Relaxed structures: R-3m B13C2(01-12) on Fm-3m Cu(110)

3 cells of B13C2(01-12) on 10 of Cu(110), with [2-201] along [1-1-4]; the film is strained by +4.9% and −2.1% in the plane and −1.5% along its normal. The learned potential PET-MAD placed the film on the substrate, for up to three pairs of terminations. DFT then relaxed up to 6 Å on each side of the interface, with the rest of the substrate held and the rest of the film rigid, and the same atoms of each slab alone.

The interface (117 B, 18 C and 100 Cu atoms), relaxed in r2SCAN+rVV10:
235
Lattice="2.5239 7.1388 0 -10.0957 7.1388 0 0 0 35.84" pbc="T T F"
Cu -1.258 1.783 6.686
Cu -6.306 5.352 6.686
Cu -3.782 5.352 6.686
Cu -1.258 5.352 6.686
Cu 1.266 5.352 6.686
Cu -8.83 8.921 6.686
Cu -6.306 8.921 6.686
Cu -3.782 8.921 6.686
Cu -1.258 8.922 6.686
Cu -6.306 12.491 6.686
Cu -5.044 3.568 7.822
Cu -2.52 3.568 7.822
Cu 0.004 3.568 7.822
Cu -10.092 7.137 7.822
Cu -7.568 7.137 7.822
Cu -5.044 7.137 7.822
Cu -2.52 7.137 7.822
Cu 0.004 7.137 7.822
Cu -7.568 10.706 7.822
Cu -5.044 10.706 7.822
Cu -1.257 1.785 9.119
Cu -6.305 5.354 9.119
Cu -3.781 5.354 9.119
Cu -1.257 5.354 9.119
Cu 1.267 5.354 9.119
Cu -8.829 8.924 9.119
Cu -6.305 8.924 9.119
Cu -3.781 8.924 9.119
Cu -1.257 8.924 9.119
Cu -6.305 12.493 9.119
Cu -5.046 3.569 10.354
Cu -2.523 3.569 10.354
Cu 0.001 3.569 10.354
Cu -10.094 7.139 10.354
Cu -7.57 7.139 10.354
Cu -5.046 7.139 10.354
Cu -2.523 7.139 10.354
Cu 0.001 7.139 10.354
Cu -7.57 10.708 10.354
Cu -5.046 10.708 10.354
Cu -1.262 1.785 11.592
Cu -6.31 5.354 11.592
Cu -3.786 5.354 11.592
Cu -1.262 5.354 11.592
Cu 1.262 5.354 11.592
Cu -8.834 8.924 11.592
Cu -6.31 8.924 11.592
Cu -3.786 8.924 11.592
Cu -1.262 8.924 11.592
Cu -6.31 12.493 11.592
Cu -2.523 7.133 12.79
Cu -5.056 10.719 12.83
Cu 0.004 0.013 12.866
Cu -2.51 3.553 12.858
Cu 0.012 3.559 12.858
Cu -7.579 7.123 12.855
Cu -5.049 7.121 12.851
Cu 0 7.148 12.874
Cu -7.572 10.728 12.885
Cu -2.538 10.705 12.852
Cu -6.313 5.33 14.121
Cu -3.783 5.296 14.09
Cu -1.234 5.321 14.104
Cu 1.263 5.376 14.128
Cu -8.793 8.945 14.131
Cu -6.314 8.918 14.064
Cu -3.806 8.918 14.102
Cu -1.273 8.946 14.1
Cu -1.257 1.801 14.164
Cu -6.338 12.499 14.165
Cu -2.523 7.096 15.161
Cu -5.03 7.071 15.342
Cu -5.07 10.707 15.296
Cu 0.027 0.107 15.373
Cu -2.514 3.546 15.393
Cu 0.055 3.549 15.38
Cu -7.564 7.101 15.354
Cu -0.051 7.197 15.418
Cu -2.553 10.668 15.4
Cu -7.568 10.748 15.53
Cu 1.356 5.632 16.547
Cu -6.259 8.843 16.47
Cu -3.85 5.28 16.602
Cu -1.261 8.934 16.632
Cu -1.162 5.179 16.668
Cu -6.327 5.299 16.7
Cu -8.858 8.914 16.662
Cu -3.725 8.871 16.66
Cu -6.312 12.556 16.767
Cu -1.264 1.831 16.863
Cu -2.43 6.981 17.437
Cu -5.056 10.53 17.686
Cu 0.653 3.92 17.822
Cu -5.034 7.121 17.836
Cu -2.712 3.607 17.902
Cu -7.478 7.224 17.858
Cu -5.147 3.641 18.073
Cu 0.014 7.069 18.092
Cu -10.023 7.204 18.113
Cu -7.403 9.75 18.345
B -0.975 3.292 18.971
B -3.443 8.167 18.962
B -6.04 12.867 18.969
B -1.095 1.564 19.185
B 0.494 2.322 19.188
B -4.567 11.881 19.216
B -3.511 6.412 19.254
B -1.969 7.186 19.321
B -6.152 11.164 19.263
C 1.212 5.206 19.528
C -3.825 2.878 19.575
C -6.31 7.557 19.583
B -2.292 2.717 19.975
B 0.299 3.991 19.994
B -7.26 6.356 19.994
B -4.764 7.487 19.975
B -2.195 8.792 20.023
B -7.353 12.253 19.968
B 0.548 6.266 20.264
B -6.925 8.678 20.288
B 0.184 1.034 20.397
B -4.422 3.914 20.378
B -2.317 5.81 20.426
B -4.87 10.57 20.431
B -1.439 4.244 20.474
B -9.037 6.626 20.488
B -3.97 9.027 20.475
B -1.592 1.305 20.882
B -6.549 4.977 20.901
B -4.086 6.076 20.895
B -9.073 9.711 20.891
B -6.648 10.845 20.923
B -1.481 7.373 20.958
C -5.015 4.848 21.303
C 0.063 7.182 21.299
C -7.526 9.564 21.282
B -1.806 2.928 21.697
B -0.185 3.704 21.692
B -7.772 6.105 21.691
B -4.316 7.705 21.711
B -2.709 8.492 21.696
B -6.877 12.46 21.706
B -0.266 1.922 21.912
B -2.782 6.692 21.936
B -5.324 11.468 21.932
B -4.588 4.15 22.719
B 0.467 6.515 22.715
B -7.11 8.895 22.712
B -3.052 3.147 22.927
B 0.386 4.739 22.942
B -7.192 7.123 22.945
B -5.578 7.902 22.926
B -8.106 12.664 22.936
B -2.146 9.512 22.953
C 0.153 1.239 23.314
C -2.366 5.996 23.327
C -4.891 10.757 23.32
B -3.28 4.745 23.743
B -0.818 5.862 23.732
B 1.768 7.125 23.743
B -8.39 8.241 23.732
B -5.804 9.504 23.743
B -3.342 10.621 23.732
B -5.928 6.596 24.138
B -0.881 8.976 24.138
B -8.452 11.355 24.138
B -0.432 2.23 24.194
B -2.956 6.989 24.194
B -5.48 11.748 24.194
B -5.037 5.012 24.257
B 0.011 7.392 24.257
B -7.561 9.771 24.257
B -2.576 3.37 24.665
B -0.114 4.481 24.655
B -7.686 6.861 24.655
B -5.101 8.129 24.665
B -2.638 9.241 24.655
B -7.624 12.889 24.665
C -1.023 3.232 25.058
C -3.547 7.992 25.058
C -6.071 12.751 25.058
B -3.773 4.48 25.44
B 1.275 6.859 25.44
B -6.296 9.239 25.44
B -0.346 6.078 25.459
B -7.918 8.457 25.459
B -2.87 10.837 25.459
B 1.2 5.083 25.676
B -6.372 7.463 25.676
B -1.324 9.842 25.676
B -0.62 2.54 26.457
B -3.144 7.3 26.457
B -5.668 12.059 26.457
B -0.683 0.742 26.695
B -3.207 5.501 26.695
B -1.599 6.272 26.677
B -9.17 8.652 26.677
B -5.731 10.26 26.695
B -4.122 11.031 26.677
C -5.95 6.752 27.06
C -0.902 9.132 27.06
C -8.473 11.511 27.06
B -1.907 1.876 27.445
B 0.718 3.149 27.444
B -6.854 5.528 27.444
B -4.431 6.635 27.445
B -1.806 7.908 27.444
B -6.955 11.394 27.445
B -1.939 4.954 27.917
B -9.511 7.334 27.917
B -4.463 9.714 27.917
B -4.027 2.871 28.041
B -1.074 3.441 27.978
B 1.021 5.251 28.041
B -6.551 7.631 28.041
B -3.598 8.2 27.978
B -6.122 12.959 27.978
B -3.729 5.204 28.403
B -1.099 6.498 28.426
B 1.318 7.583 28.403
B -8.671 8.877 28.426
B -6.253 9.963 28.403
B -3.623 11.257 28.426
C -4.642 4.006 28.622
C 0.406 6.385 28.622
C -7.166 8.765 28.622
B -1.267 2.061 29.036
B 0.172 2.782 29.045
B -3.791 6.82 29.036
B -2.352 7.541 29.045
B -6.314 11.58 29.036
B -4.875 12.3 29.045
B 0.07 1.169 29.275
B -2.454 5.929 29.275
B -4.978 10.688 29.275

The strained slab of R-3m B13C2(01-12) alone (117 B and 18 C atoms), relaxed in r2SCAN+rVV10:
135
Lattice="2.5239 7.1388 0 -10.0957 7.1388 0 0 0 24" pbc="T T F"
B -0.958 3.225 6.856
B -3.482 7.984 6.856
B -6.006 12.744 6.856
B -1.054 1.632 7.086
B 0.366 2.342 7.103
B -3.579 6.391 7.086
B -2.158 7.101 7.103
B -6.102 11.151 7.086
B -4.682 11.861 7.102
C -3.817 2.769 7.519
C 1.231 5.149 7.519
C -6.341 7.528 7.519
B -2.308 2.668 7.726
B 0.302 3.959 7.724
B -7.27 6.338 7.724
B -4.832 7.427 7.726
B -2.222 8.718 7.724
B -7.356 12.186 7.726
B -4.443 3.92 8.127
B 0.605 6.301 8.127
B -6.967 8.68 8.127
B 0.18 0.977 8.185
B -1.474 4.213 8.237
B -2.344 5.736 8.185
B -9.046 6.593 8.237
B -3.998 8.972 8.238
B -4.868 10.496 8.185
B -1.593 1.244 8.691
B -6.542 4.9 8.697
B -4.117 6.003 8.69
B -1.494 7.279 8.697
B -9.066 9.659 8.697
B -6.64 10.763 8.69
C -5.029 4.792 9.122
C 0.019 7.172 9.122
C -7.553 9.552 9.122
B -1.838 2.909 9.488
B -0.204 3.703 9.47
B -7.776 6.083 9.47
B -4.362 7.668 9.488
B -2.728 8.462 9.47
B -6.886 12.428 9.488
B -0.271 1.88 9.707
B -2.796 6.639 9.707
B -5.319 11.399 9.707
B -4.604 4.113 10.536
B 0.444 6.492 10.536
B -7.128 8.872 10.536
B -3.06 3.115 10.732
B 0.352 4.703 10.741
B -7.219 7.082 10.741
B -5.584 7.874 10.732
B -2.171 9.462 10.741
B -8.108 12.633 10.732
C 0.141 1.211 11.117
C -2.383 5.971 11.117
C -4.907 10.73 11.117
B -3.294 4.715 11.548
B -0.832 5.831 11.537
B 1.754 7.095 11.548
B -8.404 8.211 11.537
B -5.818 9.474 11.548
B -3.356 10.591 11.537
B -5.943 6.566 11.944
B -0.895 8.945 11.944
B -8.467 11.325 11.944
B -0.446 2.2 12
B -2.97 6.959 12
B -5.494 11.718 12
B -5.051 4.982 12.063
B -0.003 7.361 12.063
B -7.575 9.741 12.063
B -2.591 3.34 12.471
B -0.129 4.451 12.461
B -7.7 6.831 12.461
B -5.115 8.099 12.471
B -2.652 9.21 12.461
B -7.639 12.858 12.471
C -1.038 3.202 12.864
C -3.561 7.961 12.864
C -6.085 12.72 12.864
B -3.787 4.449 13.246
B 1.261 6.829 13.246
B -6.311 9.209 13.246
B -0.36 6.047 13.264
B -7.932 8.427 13.264
B -2.884 10.806 13.264
B 1.186 5.053 13.481
B -6.386 7.432 13.481
B -1.338 9.812 13.481
B -0.635 2.51 14.263
B -3.159 7.269 14.263
B -5.683 12.028 14.263
B -0.698 0.712 14.5
B -3.221 5.471 14.5
B -1.613 6.242 14.483
B -9.185 8.621 14.483
B -5.746 10.23 14.5
B -4.137 11.001 14.483
C -5.964 6.722 14.866
C -0.916 9.101 14.866
C -8.488 11.481 14.866
B -1.921 1.846 15.25
B 0.703 3.119 15.25
B -6.868 5.498 15.25
B -4.445 6.605 15.25
B -1.821 7.878 15.25
B -6.969 11.364 15.25
B -1.953 4.924 15.723
B -9.525 7.304 15.723
B -4.477 9.683 15.723
B -1.088 3.411 15.784
B 1.007 5.221 15.847
B -6.565 7.6 15.847
B -3.612 8.17 15.784
B -1.517 9.98 15.847
B -6.136 12.929 15.784
B -3.744 5.173 16.209
B -1.114 6.467 16.232
B 1.304 7.553 16.209
B -8.685 8.847 16.232
B -6.268 9.932 16.209
B -3.638 11.227 16.232
C -4.656 3.975 16.427
C 0.392 6.355 16.427
C -7.18 8.735 16.427
B -1.281 2.031 16.841
B -3.805 6.79 16.841
B -6.329 11.549 16.841
B 0.158 2.751 16.851
B -2.366 7.511 16.851
B -4.89 12.27 16.851
B 0.056 1.139 17.081
B -2.468 5.898 17.081
B -4.992 10.657 17.081

The interface (117 B, 18 C and 100 Cu atoms), relaxed in r2SCAN+rVV10:
235
Lattice="2.5239 7.1388 0 -10.0957 7.1388 0 0 0 35.84" pbc="T T F"
Cu -1.258 1.783 6.653
Cu -6.306 5.352 6.653
Cu -3.782 5.352 6.653
Cu -1.258 5.352 6.653
Cu 1.266 5.352 6.653
Cu -8.83 8.921 6.653
Cu -6.306 8.921 6.653
Cu -3.782 8.921 6.653
Cu -1.258 8.922 6.653
Cu -6.306 12.491 6.653
Cu -5.044 3.568 7.789
Cu -2.52 3.568 7.789
Cu 0.004 3.568 7.789
Cu -10.092 7.137 7.789
Cu -7.568 7.137 7.789
Cu -5.044 7.137 7.789
Cu -2.52 7.137 7.789
Cu 0.004 7.137 7.789
Cu -7.568 10.706 7.789
Cu -5.044 10.706 7.789
Cu -1.257 1.785 9.086
Cu -6.305 5.354 9.086
Cu -3.781 5.354 9.086
Cu -1.257 5.354 9.086
Cu 1.267 5.354 9.086
Cu -8.829 8.924 9.086
Cu -6.305 8.924 9.086
Cu -3.781 8.924 9.086
Cu -1.257 8.924 9.086
Cu -6.305 12.493 9.086
Cu -5.046 3.569 10.321
Cu -2.523 3.569 10.321
Cu 0.001 3.569 10.321
Cu -10.094 7.139 10.321
Cu -7.57 7.139 10.321
Cu -5.046 7.139 10.321
Cu -2.523 7.139 10.321
Cu 0.001 7.139 10.321
Cu -7.57 10.708 10.321
Cu -5.046 10.708 10.321
Cu -1.262 1.785 11.559
Cu -6.31 5.354 11.559
Cu -3.786 5.354 11.559
Cu -1.262 5.354 11.559
Cu 1.262 5.354 11.559
Cu -8.834 8.924 11.559
Cu -6.31 8.924 11.559
Cu -3.786 8.924 11.559
Cu -1.262 8.924 11.559
Cu -6.31 12.493 11.559
Cu -2.53 3.587 12.823
Cu 0.002 3.585 12.821
Cu -7.57 7.128 12.76
Cu 0.002 7.143 12.814
Cu 2.516 7.13 12.836
Cu -7.58 10.696 12.805
Cu -5.039 10.686 12.835
Cu -2.522 10.698 12.831
Cu -5.044 7.138 12.853
Cu -2.514 7.163 12.865
Cu -1.264 1.804 14.038
Cu -6.328 12.456 14.019
Cu -6.315 5.337 14.086
Cu -3.768 5.414 14.108
Cu -1.256 5.378 14.095
Cu 1.268 5.357 14.124
Cu -8.848 8.904 14.051
Cu -6.302 8.895 14.07
Cu -1.252 8.947 14.143
Cu -3.795 8.88 14.18
Cu -7.586 7.083 15.164
Cu -5.024 3.635 15.271
Cu 0.03 3.576 15.333
Cu -2.531 3.687 15.326
Cu -0.018 7.139 15.28
Cu -7.594 10.658 15.3
Cu -5.005 10.691 15.349
Cu 2.485 7.117 15.408
Cu -5.067 6.986 15.483
Cu -2.517 7.192 15.48
Cu -1.408 1.904 16.428
Cu -6.325 12.361 16.429
Cu -8.794 8.811 16.525
Cu -6.273 8.854 16.518
Cu -1.238 5.323 16.663
Cu -1.311 9.213 16.732
Cu -3.677 5.317 16.832
Cu 1.283 5.304 16.759
Cu -3.752 9.15 16.802
Cu -5.966 4.808 17.175
Cu -7.469 6.751 17.477
Cu -0.184 7.317 17.648
Cu -0.147 3.326 17.888
Cu -7.745 10.402 17.911
Cu -0.226 0.64 17.997
Cu -4.961 7.262 17.992
Cu -2.554 7.401 17.966
Cu -5.337 10.654 17.95
Cu -2.425 3.475 18.297
B -4.355 4.014 18.606
Cu -7.03 12.736 18.642
B -0.597 5.43 18.731
B -6.652 8.703 18.653
B -3.288 10.376 18.654
B 0.979 6.227 18.827
B -8.284 8.198 18.786
B -1.669 9.361 18.848
B 0.986 4.583 19.058
B -6.623 7.168 19.257
B -0.912 2.049 19.719
B -3.466 6.716 19.687
B -5.949 11.461 19.804
B -3.552 4.949 19.906
B -1.938 5.737 19.879
B 1.491 7.411 19.969
B -9.52 8.192 19.99
B -6.061 9.715 20.003
B -4.465 10.493 19.958
C -1.256 8.644 20.23
C 1.332 3.812 20.405
C -6.285 6.22 20.41
B -4.717 6.078 20.729
B -2.164 7.369 20.704
B 0.298 8.525 20.707
B 0.355 2.621 20.799
B -7.233 10.816 20.812
B -4.667 12.105 20.791
B -1.406 2.904 21.231
B -2.286 4.444 21.151
B -3.901 7.62 21.206
B -4.794 9.178 21.169
B -1.847 9.588 21.176
B -6.436 12.39 21.241
B -7.331 13.987 21.185
B 0.711 4.819 21.258
B -6.879 7.158 21.377
B -4.025 4.696 21.637
B -1.459 5.988 21.626
B 0.993 7.11 21.652
B -9.046 8.375 21.707
B -6.55 9.456 21.696
B -3.966 10.724 21.681
C 0.088 5.855 22.032
C -2.415 10.588 22.042
C -7.503 8.246 22.069
B -2.635 7.114 22.433
B -1.773 1.575 22.453
B -0.147 2.358 22.473
B -4.254 6.313 22.458
B -6.779 11.066 22.498
B -5.156 11.857 22.475
B -0.222 0.558 22.693
B -2.719 5.317 22.669
B -5.237 10.059 22.691
B 0.508 5.162 23.46
B -7.064 7.542 23.46
B -2.016 9.921 23.46
B 0.44 3.388 23.719
B -7.132 5.767 23.719
B -5.526 6.52 23.696
B -2.084 8.147 23.719
B -0.478 8.9 23.696
B -8.05 11.279 23.696
C -2.299 4.608 24.09
C -9.871 6.988 24.09
C -4.823 9.367 24.09
B -3.212 3.365 24.499
B -0.75 4.481 24.488
B 1.835 5.745 24.499
B -8.322 6.861 24.488
B -5.736 8.124 24.499
B -3.274 9.241 24.488
B -0.365 0.85 24.95
B -5.861 5.216 24.894
B -2.889 5.609 24.95
B -0.813 7.596 24.894
B -8.385 9.975 24.894
B -5.412 10.368 24.95
B -4.969 3.632 25.013
B 0.079 6.011 25.013
B -7.493 8.391 25.013
B -2.526 1.98 25.416
B -0.049 3.116 25.406
B -7.621 5.495 25.406
B -5.049 6.739 25.416
B -2.573 7.875 25.406
B -7.573 11.498 25.416
C -0.973 1.871 25.781
C -3.497 6.63 25.781
C -6.021 11.39 25.781
B -3.722 3.083 26.184
B -0.267 4.708 26.206
B 1.326 5.463 26.184
B -7.839 7.088 26.206
B -6.246 7.843 26.184
B -2.791 9.467 26.206
B 1.261 3.703 26.473
B -6.311 6.082 26.473
B -1.263 8.462 26.473
B -0.516 1.108 27.127
B -3.039 5.867 27.127
B -5.564 10.626 27.127
B -3.136 4.139 27.391
B -1.556 4.916 27.365
B 1.912 6.519 27.391
B -9.128 7.296 27.365
B -5.66 8.899 27.391
B -4.08 9.675 27.365
C -5.861 5.356 27.894
C -0.813 7.736 27.894
C -8.385 10.116 27.894
B -4.306 5.258 28.173
B -1.794 6.51 28.222
B 0.742 7.637 28.173
B -9.366 8.889 28.222
B -6.83 10.017 28.173
B -4.318 11.269 28.222
B -0.99 2.081 28.497
B -3.513 6.84 28.497
B -6.037 11.599 28.497
B -1.88 3.562 28.561
B -4.404 8.321 28.561
B -6.928 13.08 28.561
B 1.022 3.842 28.857
B -6.55 6.222 28.857
B -1.502 8.601 28.857
B -3.622 3.761 28.985
B -1.034 5.058 29.021
B 1.426 6.141 28.985
B -8.606 7.438 29.021
B -6.146 8.52 28.985
B -3.558 9.817 29.021
C 0.427 5.075 29.389
C -7.145 7.455 29.389
C -2.097 9.835 29.389

The strained slab of R-3m B13C2(01-12) alone (117 B and 18 C atoms), relaxed in r2SCAN+rVV10:
135
Lattice="2.5239 7.1388 0 -10.0957 7.1388 0 0 0 24" pbc="T T F"
B -4.069 3.555 6.694
B 0.979 5.934 6.694
B -6.593 8.314 6.694
B 1.343 4.448 6.974
B -0.507 5.661 6.973
B -6.229 6.827 6.974
B -8.079 8.041 6.973
B -1.181 9.207 6.974
B -3.031 10.421 6.973
B -0.789 1.665 7.797
B -3.459 4.727 7.791
B -1.885 5.52 7.814
B -3.312 6.425 7.797
B 1.589 7.106 7.791
B -9.457 7.899 7.814
B -5.983 9.486 7.791
B -4.409 10.279 7.814
B -5.836 11.184 7.797
C -6.151 5.942 8.13
C -1.104 8.322 8.13
C -8.675 10.701 8.13
B 0.475 2.404 8.637
B 0.686 4.901 8.564
B -4.648 5.854 8.627
B -2.048 7.163 8.637
B -6.886 7.281 8.565
B 0.4 8.233 8.627
B -1.838 9.661 8.565
B -7.172 10.614 8.627
B -4.572 11.922 8.637
B -2.19 4.232 9.032
B -4.715 8.991 9.032
B -7.239 13.75 9.032
B -1.313 2.673 9.093
B -3.837 7.433 9.093
B -6.36 12.192 9.093
B -3.945 4.481 9.526
B 1.103 6.861 9.525
B -6.47 9.24 9.525
B -1.366 5.766 9.556
B -8.938 8.145 9.556
B -3.89 10.524 9.556
C 0.201 5.583 9.836
C -7.371 7.963 9.836
C -2.323 10.343 9.836
B -1.666 1.344 10.331
B -0.027 2.141 10.317
B -4.19 6.104 10.331
B -2.551 6.901 10.317
B -6.714 10.863 10.331
B -5.075 11.66 10.317
B -0.126 0.353 10.53
B -2.65 5.113 10.53
B -5.175 9.872 10.53
B 0.588 4.955 11.286
B -6.984 7.335 11.286
B -1.936 9.714 11.286
B 0.519 3.181 11.545
B -7.052 5.56 11.545
B -5.446 6.313 11.521
B -2.005 7.94 11.545
B -0.398 8.693 11.521
B -7.97 11.072 11.521
C -2.219 4.401 11.916
C -4.743 9.16 11.916
C -7.267 13.919 11.916
B -3.133 3.158 12.324
B -0.671 4.274 12.313
B 1.915 5.537 12.324
B -8.242 6.654 12.313
B -5.657 7.917 12.324
B -3.194 9.033 12.313
B -5.781 5.009 12.72
B -0.733 7.388 12.72
B -8.305 9.768 12.72
B -0.285 0.642 12.776
B -2.809 5.402 12.776
B 0.159 5.804 12.839
B -7.413 8.184 12.839
B -5.333 10.161 12.776
B -2.365 10.563 12.839
B -2.446 1.773 13.241
B 0.031 2.908 13.232
B -4.97 6.532 13.241
B -2.493 7.668 13.232
B -7.494 11.291 13.241
B -5.017 12.427 13.232
C -0.893 1.664 13.607
C -3.417 6.423 13.607
C -5.941 11.183 13.607
B -3.642 2.876 14.01
B -0.187 4.501 14.032
B 1.406 5.256 14.01
B -7.759 6.881 14.032
B -6.166 7.635 14.01
B -2.711 9.26 14.032
B -6.231 5.875 14.299
B -1.183 8.255 14.299
B -8.755 10.634 14.299
B -0.436 0.901 14.952
B -2.96 5.66 14.952
B -5.484 10.419 14.952
B -3.056 3.932 15.217
B -1.477 4.709 15.191
B 1.992 6.312 15.217
B -9.048 7.089 15.191
B -5.58 8.691 15.217
B -4 9.468 15.191
C -5.781 5.149 15.72
C -0.733 7.529 15.72
C -8.305 9.908 15.72
B -4.226 5.051 15.999
B -1.714 6.303 16.048
B 0.822 7.43 15.999
B -9.286 8.682 16.048
B -6.75 9.81 15.999
B -4.238 11.062 16.048
B -0.91 1.874 16.322
B -3.434 6.633 16.322
B -5.958 11.392 16.322
B -1.8 3.354 16.387
B -4.324 8.114 16.387
B -6.848 12.873 16.387
B 1.102 3.635 16.682
B -6.47 6.014 16.682
B -1.422 8.394 16.682
B -3.542 3.554 16.811
B -0.955 4.851 16.846
B 1.506 5.933 16.811
B -8.527 7.231 16.846
B -6.066 8.313 16.811
B -3.479 9.61 16.846
C 0.507 4.868 17.215
C -7.065 7.248 17.215
C -2.017 9.627 17.215

The interface (117 B, 18 C and 100 Cu atoms), relaxed in r2SCAN+rVV10:
235
Lattice="2.5239 7.1388 0 -10.0957 7.1388 0 0 0 35.84" pbc="T T F"
Cu -1.258 1.783 6.601
Cu -6.306 5.352 6.601
Cu -3.782 5.352 6.601
Cu -1.258 5.352 6.601
Cu 1.266 5.352 6.601
Cu -8.83 8.921 6.601
Cu -6.306 8.921 6.601
Cu -3.782 8.921 6.601
Cu -1.258 8.922 6.601
Cu -6.306 12.491 6.601
Cu -5.044 3.568 7.737
Cu -2.52 3.568 7.737
Cu 0.004 3.568 7.737
Cu -10.092 7.137 7.737
Cu -7.568 7.137 7.737
Cu -5.044 7.137 7.737
Cu -2.52 7.137 7.737
Cu 0.004 7.137 7.737
Cu -7.568 10.706 7.737
Cu -5.044 10.706 7.737
Cu -1.257 1.785 9.034
Cu -6.305 5.354 9.034
Cu -3.781 5.354 9.034
Cu -1.257 5.354 9.034
Cu 1.267 5.354 9.034
Cu -8.829 8.924 9.034
Cu -6.305 8.924 9.034
Cu -3.781 8.924 9.034
Cu -1.257 8.924 9.034
Cu -6.305 12.493 9.034
Cu -5.046 3.569 10.269
Cu -2.523 3.569 10.269
Cu 0.001 3.569 10.269
Cu -10.094 7.139 10.269
Cu -7.57 7.139 10.269
Cu -5.046 7.139 10.269
Cu -2.523 7.139 10.269
Cu 0.001 7.139 10.269
Cu -7.57 10.708 10.269
Cu -5.046 10.708 10.269
Cu -1.262 1.785 11.507
Cu -6.31 5.354 11.507
Cu -3.786 5.354 11.507
Cu -1.262 5.354 11.507
Cu 1.262 5.354 11.507
Cu -8.834 8.924 11.507
Cu -6.31 8.924 11.507
Cu -3.786 8.924 11.507
Cu -1.262 8.924 11.507
Cu -6.31 12.493 11.507
Cu -5.057 3.586 12.737
Cu 0.007 7.125 12.74
Cu -2.526 3.609 12.794
Cu 0.006 3.576 12.798
Cu -5.063 7.129 12.793
Cu -2.52 7.104 12.796
Cu -10.086 7.156 12.765
Cu -7.581 7.158 12.795
Cu -7.561 10.679 12.799
Cu -5.05 10.688 12.778
Cu -1.264 8.934 13.926
Cu -1.271 1.821 13.977
Cu 1.288 5.345 13.995
Cu -6.348 5.351 14.043
Cu -3.782 8.883 13.991
Cu -6.309 12.481 13.989
Cu -3.803 5.363 14.053
Cu -1.243 5.353 14.095
Cu -6.31 8.895 14.084
Cu -8.839 8.958 14.123
Cu -5.061 3.581 15.185
Cu 0.001 7.144 15.184
Cu -7.589 7.134 15.331
Cu -10.072 7.151 15.253
Cu -5.068 10.675 15.287
Cu 0.019 3.633 15.367
Cu -2.501 3.672 15.365
Cu -5.088 7.036 15.358
Cu -2.54 7.069 15.357
Cu -7.575 10.712 15.377
Cu -1.243 8.922 16.279
Cu -1.168 1.85 16.379
Cu 1.179 5.44 16.448
Cu -3.897 8.847 16.412
Cu -6.28 12.451 16.442
Cu -6.367 8.852 16.607
Cu -6.283 5.231 16.658
Cu -3.759 5.33 16.7
Cu -8.774 9.019 16.777
Cu -1.288 5.442 16.87
Cu -2.501 10.369 17.541
Cu 0.047 7.544 17.61
Cu -7.569 14.198 17.686
Cu -5.181 10.55 17.8
Cu -7.577 6.835 17.86
Cu -5.087 7.168 17.918
Cu -2.576 3.289 17.977
Cu -0.173 3.439 17.975
Cu -2.631 7.542 17.963
Cu -7.666 11.435 18.097
C -7.81 8.69 18.759
C -0.251 6.149 18.916
C -5.484 4.223 19.128
B -6.071 5.637 19.102
B -6.294 8.697 19.135
B -1.216 4.988 19.213
B 1.295 6.14 19.173
B -8.819 7.597 19.325
B -8.598 9.825 19.314
B -3.976 3.987 19.399
B -3.749 10.076 19.405
B -1.345 2.126 19.642
B -3.778 6.856 19.65
B -0.938 7.3 19.552
B -0.465 0.588 19.66
B -2.906 5.338 19.701
B -5.491 10.135 19.804
B -6.352 11.579 19.866
B -3.094 2.46 20.043
B -5.553 7.166 20.001
B -3.025 8.493 20.046
B -0.484 3.662 20.13
B -8.124 11.925 20.118
B -8.036 6.158 20.156
C -1.478 8.342 20.433
C 1.077 3.512 20.495
C -6.569 6.02 20.59
B -1.678 4.787 20.893
B 1.721 6.421 20.882
B -9.32 7.238 20.924
B -5.875 8.738 20.875
B -4.238 9.527 20.924
B -3.304 4.019 20.969
B -1.77 2.997 21.11
B -4.257 7.735 21.083
B -6.835 12.58 21.146
B -6.096 5.231 21.884
B -1.053 7.616 21.883
B -8.604 9.972 21.895
B -4.568 4.232 22.133
B -1.128 5.832 22.132
B 0.478 6.606 22.113
B -7.088 8.966 22.12
B -3.642 10.584 22.145
B -8.691 8.211 22.154
C -1.354 2.314 22.503
C -3.878 7.08 22.497
C -6.391 11.834 22.515
B 0.2 2.193 22.916
B -4.794 5.829 22.929
B -2.32 6.952 22.911
B 0.247 8.206 22.92
B -7.312 10.577 22.921
B -4.838 11.713 22.922
B 0.132 5.298 23.347
B -1.948 3.314 23.378
B 1.02 3.717 23.442
B -6.552 6.097 23.442
B -7.439 7.675 23.359
B -4.472 8.074 23.378
B -1.504 8.476 23.442
B -2.39 10.059 23.357
B -6.996 12.833 23.378
B -4.092 4.455 23.849
B -1.63 5.566 23.839
B 0.956 6.834 23.849
B -9.202 7.946 23.839
B -6.616 9.214 23.849
B -4.154 10.325 23.839
C -2.539 4.317 24.242
C -5.063 9.076 24.242
C -7.587 13.835 24.242
B 0.692 2.409 24.64
B -5.278 5.549 24.621
B -1.833 7.168 24.64
B -0.23 7.929 24.621
B -7.802 10.308 24.621
B -4.356 11.927 24.64
B -0.307 6.154 24.88
B -7.879 8.533 24.88
B -2.831 10.913 24.88
B -2.125 3.621 25.623
B -4.649 8.38 25.623
B -7.173 13.139 25.623
B -2.206 1.834 25.85
B -0.575 2.613 25.819
B -4.73 6.593 25.85
B -3.099 7.372 25.819
B -7.253 11.352 25.85
B -5.623 12.131 25.819
C 0.087 5.493 26.308
C -7.485 7.873 26.308
C -2.437 10.252 26.308
B -3.396 2.966 26.607
B -0.803 4.209 26.594
B 1.652 5.346 26.607
B -8.375 6.588 26.594
B -5.92 7.726 26.607
B -3.327 8.968 26.594
B -0.919 1.292 27.076
B -2.557 4.504 27.119
B -3.443 6.051 27.076
B -5.081 9.263 27.119
B -5.967 10.81 27.076
B -7.605 14.023 27.119
B -0.108 2.854 27.519
B -0.418 6.193 27.545
B -5.222 6.34 27.523
B -2.632 7.613 27.519
B -7.989 8.573 27.545
B -0.174 8.719 27.523
B -2.942 10.953 27.545
B -7.746 11.099 27.523
B -5.156 12.372 27.519
C -6.168 5.179 28.004
C -1.12 7.558 28.004
C -8.691 9.938 28.004
B -2.859 3.208 28.336
B -1.289 3.979 28.348
B -8.861 6.359 28.348
B -5.383 7.967 28.336
B -3.813 8.738 28.348
B -7.907 12.726 28.336
B -1.425 2.283 28.402
B -3.949 7.042 28.402
B -6.473 11.802 28.402
B -4.247 3.115 29.156
B -6.039 4.295 29.159
B 0.801 5.494 29.156
B -0.991 6.674 29.159
B -6.771 7.874 29.156
B -8.563 9.054 29.159
B -0.679 5.173 29.38
B -8.251 7.553 29.38
B -3.203 9.932 29.38
